Relaxed crystal structures

SrLaScO4 (Cmcm), relaxed in r2SCAN:
{"group": "Cmcm", "cell": {"a": 5.452, "b": 11.996, "c": 6.465}, "sites": [["Sr", "4c", 0, 0.1648, 0.25], ["La", "4c", 0, 0.8799, 0.25], ["Sc", "4c", 0, 0.5152, 0.25], ["O", "4c", 0, 0.3483, 0.25], ["O", "4c", 0, 0.6943, 0.25], ["O", "8e", 0.2356, 0, 0]]}

CaLaGaO4 (Cmc21), relaxed in r2SCAN:
{"group": "Cmc2_1", "cell": {"a": 5.39, "b": 12.179, "c": 5.456}, "sites": [["Ga", "4a", 0, 0.2463, 0], ["La", "4a", 0, 0.6089, 0.0082], ["Ca", "4a", 0, 0.894, 0.9854], ["O", "8b", 0.2528, 0.2626, 0.2459], ["O", "4a", 0, 0.4188, 0.9638], ["O", "4a", 0, 0.0809, 0.0452]]}

La2MgO4 (Cmce), relaxed in LDA:
{"group": "Cmce", "cell": {"a": 5.415, "b": 12.276, "c": 5.515}, "sites": [["Mg", "4a", 0, 0, 0], ["La", "8f", 0, 0.3629, 0.0111], ["O", "8e", 0.25, 0.0134, 0.25], ["O", "8f", 0, 0.1771, 0.9457]]}
